Relaxed crystal structures

SrSi2 (P-3m1), relaxed in r2SCAN:
{"group": "P-3m1", "cell": {"a": 3.977, "c": 5.142}, "sites": [["Sr", "1a", 0, 0, 0], ["Si", "2d", "1/3", "2/3", 0.424]]}

SrSi2 (P63/mmc), relaxed in r2SCAN:
{"group": "P6_3/mmc", "cell": {"a": 3.991, "c": 10.064}, "sites": [["Sr", "2b", 0, 0, 0.25], ["Si", "4f", "1/3", "2/3", 0.0323]]}

SrSi2 (P42/mmc), relaxed in r2SCAN:
{"group": "P4_2/mmc", "cell": {"a": 4.476, "c": 13.751}, "sites": [["Sr", "2c", 0, 0.5, 0], ["Sr", "2f", 0.5, 0.5, 0.25], ["Si", "4g", 0, 0, 0.1652], ["Si", "4i", 0, 0.5, 0.4139]]}

SrSi2 (R-3m), relaxed in r2SCAN:
{"group": "R-3m", "cell": {"a": 3.922, "c": 16.832}, "sites": [["Sr", "3a", 0, 0, 0], ["Si", "6c", 0, 0, 0.1945]]}

SrSi2 (Pmmn), relaxed in r2SCAN:
{"group": "Pmmn", "origin": 2, "cell": {"a": 7.424, "b": 3.96, "c": 4.709}, "sites": [["Sr", "2b", 0.25, 0.75, 0.0129], ["Si", "4f", 0.0863, 0.25, 0.5302]]}

SrSi2 (Cmmm), relaxed in r2SCAN:
{"group": "Cmmm", "cell": {"a": 3.964, "b": 7.502, "c": 4.652}, "sites": [["Sr", "2a", 0, 0, 0], ["Si", "4j", 0, 0.3373, 0.5]]}

SrSi2 (P63/mmc), relaxed in r2SCAN:
{"group": "P6_3/mmc", "cell": {"a": 4.034, "c": 19.606}, "sites": [["Sr", "4e", 0, 0, 0.1281], ["Si", "4f", "1/3", "2/3", 0.018], ["Si", "2c", "1/3", "2/3", 0.25], ["Si", "2d", "1/3", "2/3", 0.75]]}

SrSi2 (Cmmm), relaxed in r2SCAN:
{"group": "Cmmm", "cell": {"a": 4.609, "b": 34.266, "c": 4.367}, "sites": [["Sr", "2c", 0.5, 0, 0.5], ["Sr", "4i", 0, 0.399, 0], ["Sr", "4j", 0, 0.2996, 0.5], ["Si", "4i", 0, 0.0348, 0], ["Si", "4j", 0, 0.065, 0.5], ["Si", "4j", 0, 0.1342, 0.5], ["Si", "4i", 0, 0.1661, 0], ["Si", "4i", 0, 0.2339, 0]]}
